Relaxed structures from a DFT study of these cases:
- a 2-atom W cluster on TiN(111), with a full layer of F in the places of the next N
- a single W adatom on TiN(111), with a full layer of F in the places of the next N
- a 3-atom W cluster on TiN(111), with a full layer of F in the places of the next N
- a 4-atom W cluster on TiN(111), with a full layer of F in the places of the next N
- a 5-atom W cluster on TiN(111), with a full layer of F in the places of the next N
- a 6-atom W cluster on TiN(111), with a full layer of F in the places of the next N

They can include metastable forms and reference structures, such as a clean host or a free molecule. Learned potentials proposed many of the starting structures, and made any amorphous part.

A slab (F12N36O12Ti48W4, net moment 0.9 μB), relaxed in PBEsol with the first 48 atoms held:
112
Lattice="10.3475 0 0 -5.1737 8.9612 0 0 0 27.9" pbc="T T F"
O 1.725 0 2
O 6.898 0 2
O -0.862 1.494 2
O 4.311 1.494 2
O 1.725 2.987 2
O 6.898 2.987 2
O -0.862 4.481 2
O 4.311 4.481 2
O -3.449 5.974 2
O 1.725 5.974 2
O -0.862 7.468 2
O 4.311 7.468 2
Ti 3.449 0 2.95
Ti 8.623 0 2.95
Ti 0.862 1.494 2.95
Ti 6.036 1.494 2.95
Ti -1.725 2.987 2.95
Ti 3.449 2.987 2.95
Ti 0.862 4.481 2.95
Ti 6.036 4.481 2.95
Ti -1.725 5.974 2.95
Ti 3.449 5.974 2.95
Ti -4.312 7.468 2.95
Ti 0.862 7.468 2.95
N 0 0 4.17
N 5.174 0 4.17
N 2.587 1.494 4.17
N 7.761 1.494 4.17
N 0 2.987 4.17
N 5.174 2.987 4.17
N -2.587 4.481 4.17
N 2.587 4.481 4.17
N 0 5.974 4.17
N 5.174 5.974 4.17
N -2.587 7.468 4.17
N 2.587 7.468 4.17
Ti 1.725 0 5.389
Ti 6.898 0 5.389
Ti -0.862 1.494 5.389
Ti 4.311 1.494 5.389
Ti 1.725 2.987 5.389
Ti 6.898 2.987 5.389
Ti -0.862 4.481 5.389
Ti 4.311 4.481 5.389
Ti -3.449 5.974 5.389
Ti 1.725 5.974 5.389
Ti -0.862 7.468 5.389
Ti 4.311 7.468 5.389
N 3.447 0 6.614
N 8.622 0.001 6.617
N 0.86 1.495 6.611
N 6.035 1.494 6.611
N -1.72 2.987 6.613
N 3.451 2.986 6.618
N 0.861 4.48 6.61
N 6.037 4.482 6.614
N -1.724 5.975 6.618
N 3.454 5.976 6.613
N 0.861 7.469 6.611
N 6.034 7.465 6.612
Ti 5.171 0.003 7.833
Ti 2.583 4.488 7.831
Ti 7.76 4.475 7.836
Ti 2.579 7.465 7.848
Ti -5.169 8.959 7.837
Ti 2.576 1.489 7.851
Ti 7.753 1.502 7.851
Ti 0.008 2.988 7.854
Ti 5.183 2.986 7.854
Ti 0.01 5.976 7.851
Ti 5.18 5.972 7.858
Ti -2.596 7.471 7.852
N 1.728 0.005 9.012
N 6.903 2.981 9.017
N 1.711 5.971 9.006
N -0.864 1.506 9.068
N 4.311 1.503 9.072
N 1.709 2.99 9.059
N -0.844 4.477 9.073
N 4.331 4.485 9.081
N 6.891 5.977 9.076
N 4.311 7.445 9.076
N -0.86 7.475 9.066
N 1.719 8.956 9.054
Ti 3.42 0.011 10.128
Ti 0.88 1.458 10.132
Ti 6.071 1.496 10.121
Ti 3.42 2.993 10.118
Ti 8.595 2.982 10.132
Ti 6.079 4.441 10.115
Ti 0.864 4.507 10.129
Ti -1.72 5.986 10.122
Ti 3.377 5.969 10.116
Ti 0.887 7.441 10.13
Ti -4.282 7.531 10.122
Ti 3.451 8.957 10.124
F 10.34 0 11.408
F 2.593 1.514 11.413
F 7.773 1.482 11.409
F 0.009 2.997 11.367
F 5.124 2.959 11.413
F 5.123 5.942 11.407
F -0.003 5.971 11.414
F -2.584 7.456 11.417
F 2.594 7.469 11.409
F 0.001 8.96 11.359
F -2.473 4.532 11.634
F 2.943 4.529 11.714
W 4.593 4.65 13.287
W 7.097 4.55 13.713
W 5.745 3.134 14.923
W 5.335 5.402 15.323

A slab (F12N36O12Ti48W5, net moment 1 μB), relaxed in r2SCAN+rVV10 with the first 48 atoms held:
113
Lattice="10.3475 0 0 -5.1737 8.9612 0 0 0 27.9" pbc="T T F"
O 1.725 0 2
O 6.898 0 2
O -0.862 1.494 2
O 4.311 1.494 2
O 1.725 2.987 2
O 6.898 2.987 2
O -0.862 4.481 2
O 4.311 4.481 2
O -3.449 5.974 2
O 1.725 5.974 2
O -0.862 7.468 2
O 4.311 7.468 2
Ti 3.449 0 2.95
Ti 8.623 0 2.95
Ti 0.862 1.494 2.95
Ti 6.036 1.494 2.95
Ti -1.725 2.987 2.95
Ti 3.449 2.987 2.95
Ti 0.862 4.481 2.95
Ti 6.036 4.481 2.95
Ti -1.725 5.974 2.95
Ti 3.449 5.974 2.95
Ti -4.312 7.468 2.95
Ti 0.862 7.468 2.95
N 0 0 4.17
N 5.174 0 4.17
N 2.587 1.494 4.17
N 7.761 1.494 4.17
N 0 2.987 4.17
N 5.174 2.987 4.17
N -2.587 4.481 4.17
N 2.587 4.481 4.17
N 0 5.974 4.17
N 5.174 5.974 4.17
N -2.587 7.468 4.17
N 2.587 7.468 4.17
Ti 1.725 0 5.389
Ti 6.898 0 5.389
Ti -0.862 1.494 5.389
Ti 4.311 1.494 5.389
Ti 1.725 2.987 5.389
Ti 6.898 2.987 5.389
Ti -0.862 4.481 5.389
Ti 4.311 4.481 5.389
Ti -3.449 5.974 5.389
Ti 1.725 5.974 5.389
Ti -0.862 7.468 5.389
Ti 4.311 7.468 5.389
N 8.619 0.008 6.625
N 0.867 1.493 6.637
N 6.037 1.49 6.631
N 3.45 2.986 6.626
N 8.616 2.981 6.621
N 0.866 4.479 6.617
N 6.033 4.476 6.637
N -1.73 5.981 6.625
N 3.448 5.97 6.617
N -4.303 7.471 6.621
N 0.859 7.473 6.635
N -1.723 8.958 6.632
Ti 5.171 0.004 7.891
Ti 2.596 1.486 7.876
Ti 7.75 1.496 7.873
Ti -0.008 2.995 7.853
Ti 5.175 2.976 7.876
Ti -2.582 4.474 7.873
Ti 2.587 4.48 7.863
Ti -0.007 5.964 7.855
Ti 5.171 5.985 7.853
Ti -2.585 7.478 7.873
Ti 2.598 7.468 7.856
Ti 5.176 8.953 7.873
N 4.312 1.492 9.009
N -0.852 4.479 8.975
N 4.307 7.458 8.975
N 6.891 0.033 9.149
N 9.461 1.498 9.102
N 1.742 3.001 9.104
N 6.896 2.96 9.145
N 4.291 4.472 9.104
N 1.742 5.943 9.075
N -3.441 5.997 9.102
N -0.888 7.49 9.15
N -3.425 8.949 9.146
Ti 0.894 7.412 10.139
Ti 3.487 0.111 10.248
Ti 0.844 1.509 10.158
Ti 5.921 1.516 10.247
Ti 3.488 2.918 10.207
Ti -1.674 3.086 10.166
Ti 0.785 4.483 10.167
Ti 6.031 4.503 10.159
Ti -1.673 5.88 10.16
Ti 3.487 6.042 10.168
Ti 5.925 7.472 10.166
Ti 3.503 8.869 10.16
F 2.573 4.505 11.34
F 7.94 1.494 11.448
F -2.677 7.312 11.449
F -0.009 0.033 11.462
F -0.015 2.983 11.462
F 7.736 4.504 11.463
F 0.019 5.98 11.464
F 5.184 5.985 11.462
F 2.572 7.453 11.464
F 0.124 8.748 11.532
F 2.355 1.733 11.606
F 5.079 3.308 11.606
W 7.409 1.459 13.628
W -2.379 7.755 13.628
W 2.821 0.954 13.728
W 5.524 2.515 13.73
W 5.074 0.176 13.76

A slab (F12N36O12Ti48W5, net moment 1 μB), relaxed in r2SCAN+rVV10 with the first 48 atoms held:
113
Lattice="10.3475 0 0 -5.1737 8.9612 0 0 0 27.9" pbc="T T F"
O 1.725 0 2
O 6.898 0 2
O -0.862 1.494 2
O 4.311 1.494 2
O 1.725 2.987 2
O 6.898 2.987 2
O -0.862 4.481 2
O 4.311 4.481 2
O -3.449 5.974 2
O 1.725 5.974 2
O -0.862 7.468 2
O 4.311 7.468 2
Ti 3.449 0 2.95
Ti 8.623 0 2.95
Ti 0.862 1.494 2.95
Ti 6.036 1.494 2.95
Ti -1.725 2.987 2.95
Ti 3.449 2.987 2.95
Ti 0.862 4.481 2.95
Ti 6.036 4.481 2.95
Ti -1.725 5.974 2.95
Ti 3.449 5.974 2.95
Ti -4.312 7.468 2.95
Ti 0.862 7.468 2.95
N 0 0 4.17
N 5.174 0 4.17
N 2.587 1.494 4.17
N 7.761 1.494 4.17
N 0 2.987 4.17
N 5.174 2.987 4.17
N -2.587 4.481 4.17
N 2.587 4.481 4.17
N 0 5.974 4.17
N 5.174 5.974 4.17
N -2.587 7.468 4.17
N 2.587 7.468 4.17
Ti 1.725 0 5.389
Ti 6.898 0 5.389
Ti -0.862 1.494 5.389
Ti 4.311 1.494 5.389
Ti 1.725 2.987 5.389
Ti 6.898 2.987 5.389
Ti -0.862 4.481 5.389
Ti 4.311 4.481 5.389
Ti -3.449 5.974 5.389
Ti 1.725 5.974 5.389
Ti -0.862 7.468 5.389
Ti 4.311 7.468 5.389
N 8.62 0.002 6.624
N 0.862 1.494 6.636
N 6.039 1.494 6.624
N 3.445 2.993 6.626
N 8.621 2.985 6.624
N 0.869 4.481 6.629
N 6.035 4.481 6.637
N -1.725 5.977 6.624
N 3.445 5.968 6.629
N -4.309 7.468 6.623
N 0.862 7.466 6.636
N -1.727 8.958 6.624
Ti 5.167 0.009 7.868
Ti 2.595 1.498 7.872
Ti 7.763 1.493 7.865
Ti -0.005 2.998 7.873
Ti 5.165 2.982 7.872
Ti -2.578 4.484 7.87
Ti 2.588 4.48 7.883
Ti -0.005 5.965 7.872
Ti 5.165 5.984 7.871
Ti -2.587 7.466 7.867
Ti 2.596 7.467 7.873
Ti 5.166 8.956 7.869
N 4.318 1.481 9
N -0.875 4.482 9.004
N 4.316 7.481 9.002
N 6.908 0.014 9.104
N 9.466 1.496 9.104
N 1.733 3.006 9.131
N 6.91 2.976 9.104
N 4.291 4.481 9.127
N -3.442 5.992 9.106
N 1.738 5.953 9.136
N -0.88 7.466 9.102
N -3.446 8.944 9.105
Ti 3.489 0.057 10.179
Ti 0.856 1.482 10.162
Ti 5.965 1.488 10.179
Ti 3.507 2.89 10.16
Ti -1.691 3.046 10.182
Ti 0.749 4.479 10.185
Ti 6.045 4.478 10.16
Ti -1.692 5.916 10.18
Ti 3.512 6.07 10.184
Ti 0.855 7.478 10.167
Ti 5.966 7.469 10.183
Ti 3.487 8.907 10.18
F 7.762 1.498 11.367
F -2.591 7.466 11.368
F 0.021 0.031 11.482
F 2.562 1.499 11.47
F 5.181 3.012 11.472
F 2.593 4.494 11.455
F 7.721 4.48 11.482
F -0.005 6.014 11.464
F 2.558 7.488 11.456
F 0.01 8.941 11.468
F -0.038 2.873 11.598
F 5.287 5.946 11.617
W 2.659 4.445 13.593
W 5.049 5.459 13.839
W 0.503 2.962 13.889
W 0.58 4.996 14.646
W 3.365 6.43 14.749

A slab (F12N36O12Ti48W5, net moment 1 μB), relaxed in r2SCAN+rVV10 with the first 48 atoms held:
113
Lattice="10.3475 0 0 -5.1737 8.9612 0 0 0 27.9" pbc="T T F"
O 1.725 0 2
O 6.898 0 2
O -0.862 1.494 2
O 4.311 1.494 2
O 1.725 2.987 2
O 6.898 2.987 2
O -0.862 4.481 2
O 4.311 4.481 2
O -3.449 5.974 2
O 1.725 5.974 2
O -0.862 7.468 2
O 4.311 7.468 2
Ti 3.449 0 2.95
Ti 8.623 0 2.95
Ti 0.862 1.494 2.95
Ti 6.036 1.494 2.95
Ti -1.725 2.987 2.95
Ti 3.449 2.987 2.95
Ti 0.862 4.481 2.95
Ti 6.036 4.481 2.95
Ti -1.725 5.974 2.95
Ti 3.449 5.974 2.95
Ti -4.312 7.468 2.95
Ti 0.862 7.468 2.95
N 0 0 4.17
N 5.174 0 4.17
N 2.587 1.494 4.17
N 7.761 1.494 4.17
N 0 2.987 4.17
N 5.174 2.987 4.17
N -2.587 4.481 4.17
N 2.587 4.481 4.17
N 0 5.974 4.17
N 5.174 5.974 4.17
N -2.587 7.468 4.17
N 2.587 7.468 4.17
Ti 1.725 0 5.389
Ti 6.898 0 5.389
Ti -0.862 1.494 5.389
Ti 4.311 1.494 5.389
Ti 1.725 2.987 5.389
Ti 6.898 2.987 5.389
Ti -0.862 4.481 5.389
Ti 4.311 4.481 5.389
Ti -3.449 5.974 5.389
Ti 1.725 5.974 5.389
Ti -0.862 7.468 5.389
Ti 4.311 7.468 5.389
N 8.615 0.002 6.625
N 0.862 1.496 6.632
N 6.042 1.496 6.626
N 3.45 2.983 6.623
N 8.621 2.982 6.623
N 0.863 4.482 6.629
N 6.038 4.481 6.632
N -1.723 5.981 6.623
N 3.447 5.975 6.623
N -4.308 7.463 6.624
N 0.864 7.466 6.633
N -1.73 8.96 6.618
Ti 5.161 0.008 7.842
Ti 2.595 4.476 7.842
Ti 5.161 8.951 7.838
Ti 2.589 1.494 7.877
Ti 7.763 1.491 7.888
Ti -0.014 2.994 7.886
Ti 5.168 2.998 7.876
Ti -2.568 4.482 7.851
Ti -0.006 5.967 7.883
Ti 5.163 5.975 7.883
Ti -2.582 7.466 7.877
Ti 2.589 7.465 7.885
N 4.298 1.488 9.01
N -0.857 4.493 9.025
N 4.309 7.453 9.028
N 6.929 0.007 9.118
N 9.472 1.508 9.093
N 1.73 2.994 9.114
N 6.886 2.952 9.12
N 4.298 4.463 9.082
N -3.453 5.987 9.108
N 1.713 5.999 9.122
N -0.878 7.459 9.079
N -3.416 8.956 9.096
Ti 3.506 0.02 10.19
Ti 5.921 1.429 10.206
Ti 0.845 1.475 10.168
Ti 3.497 2.937 10.185
Ti -1.697 3.071 10.168
Ti 0.814 4.497 10.172
Ti 6.028 4.473 10.171
Ti -1.699 5.927 10.182
Ti 3.488 5.971 10.161
Ti 0.804 7.547 10.228
Ti 5.982 7.497 10.176
Ti 3.542 8.919 10.168
F 2.566 1.47 11.444
F 7.763 1.52 11.393
F 0.014 2.976 11.442
F 2.59 4.469 11.382
F 2.596 7.425 11.386
F -2.584 7.484 11.389
F 5.209 2.987 11.484
F 7.737 4.483 11.455
F 0.008 6.001 11.468
F 5.193 5.978 11.451
F 0.063 0.022 11.666
F 5.758 0.086 11.935
W 7.148 0.609 13.492
W 9.584 0.223 13.784
W 9.034 2.035 15.117
W 2.735 8.442 15.384
W 6.856 1.583 15.76

A slab (F12N36O12Ti48W5), relaxed in r2SCAN+rVV10 with the first 48 atoms held:
113
Lattice="10.3475 0 0 -5.1737 8.9612 0 0 0 27.9" pbc="T T F"
O 1.725 0 2
O 6.898 0 2
O -0.862 1.494 2
O 4.311 1.494 2
O 1.725 2.987 2
O 6.898 2.987 2
O -0.862 4.481 2
O 4.311 4.481 2
O -3.449 5.974 2
O 1.725 5.974 2
O -0.862 7.468 2
O 4.311 7.468 2
Ti 3.449 0 2.95
Ti 8.623 0 2.95
Ti 0.862 1.494 2.95
Ti 6.036 1.494 2.95
Ti -1.725 2.987 2.95
Ti 3.449 2.987 2.95
Ti 0.862 4.481 2.95
Ti 6.036 4.481 2.95
Ti -1.725 5.974 2.95
Ti 3.449 5.974 2.95
Ti -4.312 7.468 2.95
Ti 0.862 7.468 2.95
N 0 0 4.17
N 5.174 0 4.17
N 2.587 1.494 4.17
N 7.761 1.494 4.17
N 0 2.987 4.17
N 5.174 2.987 4.17
N -2.587 4.481 4.17
N 2.587 4.481 4.17
N 0 5.974 4.17
N 5.174 5.974 4.17
N -2.587 7.468 4.17
N 2.587 7.468 4.17
Ti 1.725 0 5.389
Ti 6.898 0 5.389
Ti -0.862 1.494 5.389
Ti 4.311 1.494 5.389
Ti 1.725 2.987 5.389
Ti 6.898 2.987 5.389
Ti -0.862 4.481 5.389
Ti 4.311 4.481 5.389
Ti -3.449 5.974 5.389
Ti 1.725 5.974 5.389
Ti -0.862 7.468 5.389
Ti 4.311 7.468 5.389
N 3.462 0.002 6.612
N 8.61 0.002 6.619
N 0.861 1.503 6.607
N 6.03 1.489 6.622
N 3.448 2.98 6.613
N 8.613 2.988 6.621
N 0.864 4.478 6.624
N 6.03 4.483 6.617
N -1.709 5.976 6.616
N 3.449 5.971 6.625
N -4.306 7.476 6.615
N 0.87 7.46 6.63
Ti -0.015 0.028 7.827
Ti 2.572 1.472 7.836
Ti 5.169 3.002 7.841
Ti -2.59 4.505 7.834
Ti 2.603 4.47 7.837
Ti 5.19 5.995 7.847
Ti -2.561 7.471 7.837
Ti 7.744 1.496 7.871
Ti -0.023 2.984 7.859
Ti 0.022 5.967 7.889
Ti 2.597 7.464 7.872
Ti 0.016 8.94 7.865
N 4.3 1.49 9.016
N 1.721 2.973 9.025
N -3.457 8.955 9.034
N -0.838 1.499 9.078
N 6.928 3.014 9.074
N -0.852 4.481 9.076
N 4.301 4.462 9.07
N 1.72 6.033 9.123
N 6.878 5.953 9.065
N 4.307 7.448 9.07
N -0.849 7.483 9.115
N 1.714 8.959 9.111
Ti 8.646 0.005 10.13
Ti -1.756 5.97 10.124
Ti -4.3 7.484 10.113
Ti 5.967 1.534 10.226
Ti 3.411 2.931 10.233
Ti -1.672 2.989 10.2
Ti 0.917 4.445 10.223
Ti 5.963 4.368 10.244
Ti 3.425 0.069 10.251
Ti 0.932 1.493 10.257
Ti 3.396 5.833 10.254
Ti 0.822 7.571 10.388
F -0.13 5.946 11.341
F 5.238 6.054 11.343
F 7.869 1.478 11.379
F -2.577 4.515 11.368
F -2.648 7.341 11.361
F 2.759 7.49 11.35
F 5.112 8.848 11.359
W 4.885 0.644 12.268
W 0.637 3.069 12.36
W 4.927 3.122 12.593
W 2.717 4.38 12.594
F 0.686 7.916 12.553
W 2.587 1.538 12.684
F -0.876 3.223 13.472
F 2.679 5.675 13.938
F 5.981 3.718 14.013
F 2.014 0.508 14.135

A slab (F12N36O12Ti48W5, net moment 1.2 μB), relaxed in RPBE with the first 48 atoms held:
113
Lattice="10.3475 0 0 -5.1737 8.9612 0 0 0 27.9" pbc="T T F"
O 1.725 0 2
O 6.898 0 2
O -0.862 1.494 2
O 4.311 1.494 2
O 1.725 2.987 2
O 6.898 2.987 2
O -0.862 4.481 2
O 4.311 4.481 2
O -3.449 5.974 2
O 1.725 5.974 2
O -0.862 7.468 2
O 4.311 7.468 2
Ti 3.449 0 2.95
Ti 8.623 0 2.95
Ti 0.862 1.494 2.95
Ti 6.036 1.494 2.95
Ti -1.725 2.987 2.95
Ti 3.449 2.987 2.95
Ti 0.862 4.481 2.95
Ti 6.036 4.481 2.95
Ti -1.725 5.974 2.95
Ti 3.449 5.974 2.95
Ti -4.312 7.468 2.95
Ti 0.862 7.468 2.95
N 0 0 4.17
N 5.174 0 4.17
N 2.587 1.494 4.17
N 7.761 1.494 4.17
N 0 2.987 4.17
N 5.174 2.987 4.17
N -2.587 4.481 4.17
N 2.587 4.481 4.17
N 0 5.974 4.17
N 5.174 5.974 4.17
N -2.587 7.468 4.17
N 2.587 7.468 4.17
Ti 1.725 0 5.389
Ti 6.898 0 5.389
Ti -0.862 1.494 5.389
Ti 4.311 1.494 5.389
Ti 1.725 2.987 5.389
Ti 6.898 2.987 5.389
Ti -0.862 4.481 5.389
Ti 4.311 4.481 5.389
Ti -3.449 5.974 5.389
Ti 1.725 5.974 5.389
Ti -0.862 7.468 5.389
Ti 4.311 7.468 5.389
N 8.622 0.003 6.658
N 0.863 1.494 6.667
N 6.039 1.495 6.658
N 3.448 2.99 6.658
N 8.621 2.984 6.658
N 0.864 4.481 6.659
N 6.036 4.481 6.667
N -1.726 5.976 6.657
N 3.448 5.973 6.659
N -4.307 7.468 6.659
N 0.863 7.467 6.667
N -1.728 8.959 6.658
Ti 5.167 0.011 7.911
Ti 2.598 1.499 7.925
Ti 7.761 1.488 7.931
Ti -0.007 2.996 7.922
Ti 5.164 2.982 7.925
Ti -2.575 4.482 7.916
Ti 2.588 4.481 7.919
Ti -0.011 5.968 7.926
Ti 5.168 5.984 7.922
Ti -2.582 7.464 7.931
Ti 2.598 7.474 7.925
Ti 5.168 8.952 7.916
N 4.31 1.492 9.103
N -0.863 4.481 9.106
N 4.312 7.468 9.105
N 6.905 0.008 9.179
N 9.474 1.493 9.176
N 1.732 2.998 9.179
N 6.893 2.966 9.188
N 4.299 4.481 9.178
N -3.443 5.984 9.177
N 1.724 5.977 9.187
N -0.873 7.466 9.179
N -3.426 8.956 9.188
Ti 3.485 0.043 10.286
Ti 0.854 1.5 10.27
Ti 5.976 1.48 10.28
Ti 3.479 2.938 10.277
Ti -1.693 3.036 10.274
Ti 0.806 4.471 10.274
Ti 6.034 4.49 10.268
Ti -1.7 5.924 10.276
Ti 3.488 6.017 10.275
Ti 0.858 7.472 10.268
Ti 5.979 7.467 10.276
Ti 3.484 8.916 10.274
F 7.748 1.482 11.545
F 2.586 4.483 11.528
F -2.575 7.473 11.53
F 0.009 0.013 11.611
F 2.574 1.486 11.609
F 0.005 2.976 11.621
F 5.192 2.996 11.613
F 7.745 4.476 11.614
F 0.016 6 11.615
F 5.183 5.963 11.62
F 2.554 7.481 11.627
F 0.086 8.959 11.977
W 5.675 0.014 14.094
W 6.024 1.902 15.714
W 4.275 0.203 15.932
W 0.546 7.196 15.876
W 7.009 0.014 16.684

A slab (F12N36O12Ti48W5, net moment 0.9 μB), relaxed in PBEsol with the first 48 atoms held:
113
Lattice="10.3475 0 0 -5.1737 8.9612 0 0 0 27.9" pbc="T T F"
O 1.725 0 2
O 6.898 0 2
O -0.862 1.494 2
O 4.311 1.494 2
O 1.725 2.987 2
O 6.898 2.987 2
O -0.862 4.481 2
O 4.311 4.481 2
O -3.449 5.974 2
O 1.725 5.974 2
O -0.862 7.468 2
O 4.311 7.468 2
Ti 3.449 0 2.95
Ti 8.623 0 2.95
Ti 0.862 1.494 2.95
Ti 6.036 1.494 2.95
Ti -1.725 2.987 2.95
Ti 3.449 2.987 2.95
Ti 0.862 4.481 2.95
Ti 6.036 4.481 2.95
Ti -1.725 5.974 2.95
Ti 3.449 5.974 2.95
Ti -4.312 7.468 2.95
Ti 0.862 7.468 2.95
N 0 0 4.17
N 5.174 0 4.17
N 2.587 1.494 4.17
N 7.761 1.494 4.17
N 0 2.987 4.17
N 5.174 2.987 4.17
N -2.587 4.481 4.17
N 2.587 4.481 4.17
N 0 5.974 4.17
N 5.174 5.974 4.17
N -2.587 7.468 4.17
N 2.587 7.468 4.17
Ti 1.725 0 5.389
Ti 6.898 0 5.389
Ti -0.862 1.494 5.389
Ti 4.311 1.494 5.389
Ti 1.725 2.987 5.389
Ti 6.898 2.987 5.389
Ti -0.862 4.481 5.389
Ti 4.311 4.481 5.389
Ti -3.449 5.974 5.389
Ti 1.725 5.974 5.389
Ti -0.862 7.468 5.389
Ti 4.311 7.468 5.389
N 3.454 0.001 6.619
N 8.624 0.005 6.614
N 0.871 1.494 6.615
N 6.033 1.49 6.619
N 3.452 2.982 6.617
N 8.62 2.986 6.609
N 0.863 4.479 6.606
N 6.031 4.474 6.615
N -1.729 5.976 6.614
N 3.451 5.973 6.606
N -4.309 7.47 6.609
N 0.857 7.478 6.613
Ti 7.758 1.5 7.841
Ti -0.001 2.989 7.834
Ti 2.587 4.481 7.844
Ti -0.004 5.973 7.831
Ti 5.173 5.976 7.834
Ti -2.59 7.473 7.84
Ti 2.59 7.471 7.831
Ti 0.014 0.003 7.855
Ti 5.169 0.009 7.877
Ti 2.602 1.487 7.863
Ti 5.172 2.97 7.863
Ti 7.752 4.47 7.855
N 9.477 1.497 9.045
N -0.867 4.475 9.029
N 1.742 5.945 8.995
N -3.448 5.983 9.045
N 4.319 7.469 9.029
N 1.73 0.007 9.063
N 6.885 0.015 9.088
N 4.317 1.484 9.111
N 1.727 2.99 9.056
N 6.89 2.986 9.062
N 4.308 4.479 9.056
N -0.868 7.487 9.088
Ti 0.835 1.503 10.119
Ti -1.723 3.005 10.116
Ti 3.436 3.01 10.142
Ti 0.848 4.498 10.109
Ti 6.042 4.508 10.118
Ti -1.712 5.95 10.112
Ti 3.441 5.995 10.109
Ti 0.915 7.377 10.086
Ti 6.021 7.475 10.116
Ti 3.464 8.938 10.112
Ti 6.054 1.522 10.154
Ti -1.757 8.959 10.153
F 10.332 0.004 11.394
F -0.031 3.014 11.376
F -2.583 4.496 11.394
F 2.564 4.52 11.376
F 0.004 5.968 11.396
F 5.166 6.014 11.376
F 2.59 7.461 11.397
F 0.116 8.76 11.421
F 7.939 1.485 11.528
F -2.668 7.308 11.529
F 2.324 1.765 11.587
F 5.071 3.349 11.586
W 5.026 0.256 13.479
W 2.802 1.086 13.645
W 5.419 2.597 13.645
W 7.29 1.522 13.754
W -2.377 7.89 13.754

A slab (F12N36O12Ti48W5, net moment 0.8 μB), relaxed in RPBE with the first 48 atoms held:
113
Lattice="10.3475 0 0 -5.1737 8.9612 0 0 0 27.9" pbc="T T F"
O 1.725 0 2
O 6.898 0 2
O -0.862 1.494 2
O 4.311 1.494 2
O 1.725 2.987 2
O 6.898 2.987 2
O -0.862 4.481 2
O 4.311 4.481 2
O -3.449 5.974 2
O 1.725 5.974 2
O -0.862 7.468 2
O 4.311 7.468 2
Ti 3.449 0 2.95
Ti 8.623 0 2.95
Ti 0.862 1.494 2.95
Ti 6.036 1.494 2.95
Ti -1.725 2.987 2.95
Ti 3.449 2.987 2.95
Ti 0.862 4.481 2.95
Ti 6.036 4.481 2.95
Ti -1.725 5.974 2.95
Ti 3.449 5.974 2.95
Ti -4.312 7.468 2.95
Ti 0.862 7.468 2.95
N 0 0 4.17
N 5.174 0 4.17
N 2.587 1.494 4.17
N 7.761 1.494 4.17
N 0 2.987 4.17
N 5.174 2.987 4.17
N -2.587 4.481 4.17
N 2.587 4.481 4.17
N 0 5.974 4.17
N 5.174 5.974 4.17
N -2.587 7.468 4.17
N 2.587 7.468 4.17
Ti 1.725 0 5.389
Ti 6.898 0 5.389
Ti -0.862 1.494 5.389
Ti 4.311 1.494 5.389
Ti 1.725 2.987 5.389
Ti 6.898 2.987 5.389
Ti -0.862 4.481 5.389
Ti 4.311 4.481 5.389
Ti -3.449 5.974 5.389
Ti 1.725 5.974 5.389
Ti -0.862 7.468 5.389
Ti 4.311 7.468 5.389
N 8.619 0.003 6.659
N 0.863 1.496 6.665
N 6.041 1.495 6.66
N 3.449 2.986 6.659
N 8.621 2.983 6.657
N 0.864 4.482 6.661
N 6.037 4.481 6.666
N -1.725 5.979 6.657
N 3.447 5.976 6.657
N -4.308 7.465 6.658
N 0.864 7.467 6.666
N -1.728 8.96 6.654
Ti 5.166 0.008 7.903
Ti 2.593 1.494 7.926
Ti 7.763 1.493 7.941
Ti -0.013 2.992 7.929
Ti 5.167 2.989 7.928
Ti -2.572 4.48 7.904
Ti 2.594 4.481 7.899
Ti -0.007 5.969 7.925
Ti 5.163 5.978 7.925
Ti -2.582 7.467 7.93
Ti 2.589 7.467 7.935
Ti 5.168 8.954 7.895
N 4.305 1.486 9.1
N -0.858 4.492 9.1
N 4.312 7.462 9.107
N 6.925 0.007 9.199
N 9.475 1.505 9.172
N 1.725 2.987 9.194
N 6.887 2.953 9.199
N 4.302 4.465 9.16
N -3.454 5.992 9.188
N 1.718 5.995 9.194
N -0.876 7.466 9.162
N -3.425 8.957 9.171
Ti 3.474 0.025 10.276
Ti 5.943 1.446 10.309
Ti 0.843 1.475 10.28
Ti 3.489 2.937 10.28
Ti -1.695 3.063 10.263
Ti 0.816 4.499 10.267
Ti 6.031 4.477 10.266
Ti -1.695 5.934 10.277
Ti 3.491 5.981 10.257
Ti 0.82 7.511 10.306
Ti 5.985 7.493 10.284
Ti 3.53 8.923 10.269
F 2.589 4.473 11.533
F 2.574 1.468 11.612
F 7.78 1.525 11.571
F 0.01 2.982 11.6
F 5.197 2.996 11.636
F 7.745 4.486 11.606
F 0.008 6.008 11.626
F 5.192 5.975 11.609
F 2.599 7.434 11.55
F -2.576 7.491 11.552
F 10.311 0.015 11.898
F 5.676 0.147 12.194
W 7.001 0.607 13.82
W 9.448 0.143 14.116
W 8.941 1.913 15.571
W 2.525 8.324 15.661
W 6.707 1.521 16.157
